Relaxed structures: TiPtAg

In TiPtAg, every Ti atom was replaced by Mn, Zr or Hf. Each began in the structure of TiPtAg, and the atoms and the lattice relaxed within its symmetry.

TiPtAg (I4mm), relaxed in PBEsol (our DFT code):
{"group": "I4mm", "cell": {"a": 3.321, "c": 8.593}, "sites": [["Ag", "2a", 0, 0, 0.3152], ["Pt", "2a", 0, 0, 0.6351], ["Ti", "2a", 0, 0, 0.9941]]}

TiPtAg (I4mm), relaxed in LDA (VASP):
{"group": "I4mm", "cell": {"a": 3.3, "c": 8.491}, "sites": [["Ag", "2a", 0, 0, 0.3152], ["Pt", "2a", 0, 0, 0.6359], ["Ti", "2a", 0, 0, 0.9933]]}

TiPtAg (I4mm), relaxed in OFR2 (VASP):
{"group": "I4mm", "cell": {"a": 3.327, "c": 8.607}, "sites": [["Ag", "2a", 0, 0, 0.3151], ["Pt", "2a", 0, 0, 0.6349], ["Ti", "2a", 0, 0, 0.9944]]}

TiPtAg (I4mm), relaxed in HISS (our DFT code):
{"group": "I4mm", "cell": {"a": 3.312, "c": 8.744}, "sites": [["Ag", "2a", 0, 0, 0.3152], ["Pt", "2a", 0, 0, 0.6328], ["Ti", "2a", 0, 0, 0.9963]]}

MnPtAg (I4mm), spin-polarized, relaxed in LDA (VASP):
{"group": "I4mm", "cell": {"a": 3.151, "c": 8.882}, "sites": [["Ag", "2a", 0, 0, 0.3198], ["Mn", "2a", 0, 0, 0.9907], ["Pt", "2a", 0, 0, 0.6339]]}

MnPtAg (I4mm), spin-polarized, relaxed in OFR2 (VASP):
{"group": "I4mm", "cell": {"a": 3.194, "c": 9.089}, "sites": [["Ag", "2a", 0, 0, 0.3189], ["Mn", "2a", 0, 0, 0.9913], ["Pt", "2a", 0, 0, 0.6343]]}

MnPtAg (I4mm), spin-polarized, relaxed in HSE06 (our DFT code):
{"group": "I4mm", "cell": {"a": 3.178, "c": 9.714}, "sites": [["Ag", "2a", 0, 0, 0.3171], ["Mn", "2a", 0, 0, 0.9917], ["Pt", "2a", 0, 0, 0.6356]]}

ZrPtAg (I4mm), relaxed in LDA (VASP):
{"group": "I4mm", "cell": {"a": 3.473, "c": 8.592}, "sites": [["Ag", "2a", 0, 0, 0.3129], ["Pt", "2a", 0, 0, 0.6412], ["Zr", "2a", 0, 0, 0.9902]]}

ZrPtAg (I4mm), relaxed in r2SCAN (our DFT code):
{"group": "I4mm", "cell": {"a": 3.522, "c": 8.749}, "sites": [["Ag", "2a", 0, 0, 0.313], ["Pt", "2a", 0, 0, 0.6397], ["Zr", "2a", 0, 0, 0.9918]]}

ZrPtAg (I4mm), relaxed in OFR2 (VASP):
{"group": "I4mm", "cell": {"a": 3.502, "c": 8.679}, "sites": [["Ag", "2a", 0, 0, 0.313], ["Pt", "2a", 0, 0, 0.6404], ["Zr", "2a", 0, 0, 0.991]]}

ZrPtAg (I4mm), relaxed in HSE06 (our DFT code):
{"group": "I4mm", "cell": {"a": 3.511, "c": 8.785}, "sites": [["Ag", "2a", 0, 0, 0.313], ["Pt", "2a", 0, 0, 0.6388], ["Zr", "2a", 0, 0, 0.9926]]}

ZrPtAg (I4mm), relaxed in HISS (our DFT code):
{"group": "I4mm", "cell": {"a": 3.503, "c": 8.795}, "sites": [["Ag", "2a", 0, 0, 0.3129], ["Pt", "2a", 0, 0, 0.6387], ["Zr", "2a", 0, 0, 0.9928]]}

HfPtAg (I4mm), relaxed in LDA (VASP):
{"group": "I4mm", "cell": {"a": 3.44, "c": 8.564}, "sites": [["Ag", "2a", 0, 0, 0.3137], ["Hf", "2a", 0, 0, 0.9905], ["Pt", "2a", 0, 0, 0.6403]]}

HfPtAg (I4mm), relaxed in r2SCAN (our DFT code):
{"group": "I4mm", "cell": {"a": 3.487, "c": 8.741}, "sites": [["Ag", "2a", 0, 0, 0.3136], ["Hf", "2a", 0, 0, 0.992], ["Pt", "2a", 0, 0, 0.6388]]}

HfPtAg (I4mm), relaxed in OFR2 (VASP):
{"group": "I4mm", "cell": {"a": 3.464, "c": 8.66}, "sites": [["Ag", "2a", 0, 0, 0.3137], ["Hf", "2a", 0, 0, 0.9914], ["Pt", "2a", 0, 0, 0.6393]]}

HfPtAg (I4mm), relaxed in HSE06 (our DFT code):
{"group": "I4mm", "cell": {"a": 3.486, "c": 8.785}, "sites": [["Ag", "2a", 0, 0, 0.3134], ["Hf", "2a", 0, 0, 0.9927], ["Pt", "2a", 0, 0, 0.6383]]}

HfPtAg (I4mm), relaxed in HISS (our DFT code):
{"group": "I4mm", "cell": {"a": 3.478, "c": 8.782}, "sites": [["Ag", "2a", 0, 0, 0.3134], ["Hf", "2a", 0, 0, 0.9927], ["Pt", "2a", 0, 0, 0.6383]]}

ZrPtAg (I4mm), held on the lattice of TiPtAg, relaxed in PBEsol (our DFT code):
{"group": "I4mm", "cell": {"a": 3.321, "c": 8.593}, "sites": [["Ag", "2a", 0, 0, 0.3122], ["Pt", "2a", 0, 0, 0.6436], ["Zr", "2a", 0, 0, 0.9886]]}

ZrPtAg (I4mm), held on the lattice of TiPtAg, relaxed in LDA (VASP):
{"group": "I4mm", "cell": {"a": 3.3, "c": 8.491}, "sites": [["Ag", "2a", 0, 0, 0.3122], ["Pt", "2a", 0, 0, 0.6442], ["Zr", "2a", 0, 0, 0.988]]}

ZrPtAg (I4mm), held on the lattice of TiPtAg, relaxed in r2SCAN (our DFT code):
{"group": "I4mm", "cell": {"a": 3.34, "c": 8.691}, "sites": [["Ag", "2a", 0, 0, 0.3121], ["Pt", "2a", 0, 0, 0.6428], ["Zr", "2a", 0, 0, 0.9895]]}

ZrPtAg (I4mm), held on the lattice of TiPtAg, relaxed in OFR2 (VASP):
{"group": "I4mm", "cell": {"a": 3.327, "c": 8.607}, "sites": [["Ag", "2a", 0, 0, 0.3122], ["Pt", "2a", 0, 0, 0.6435], ["Zr", "2a", 0, 0, 0.9888]]}

ZrPtAg (I4mm), held on the lattice of TiPtAg, relaxed in HSE06 (our DFT code):
{"group": "I4mm", "cell": {"a": 3.326, "c": 8.732}, "sites": [["Ag", "2a", 0, 0, 0.3123], ["Pt", "2a", 0, 0, 0.642], ["Zr", "2a", 0, 0, 0.9901]]}

ZrPtAg (I4mm), held on the lattice of TiPtAg, relaxed in HISS (our DFT code):
{"group": "I4mm", "cell": {"a": 3.312, "c": 8.745}, "sites": [["Ag", "2a", 0, 0, 0.3122], ["Pt", "2a", 0, 0, 0.642], ["Zr", "2a", 0, 0, 0.9902]]}
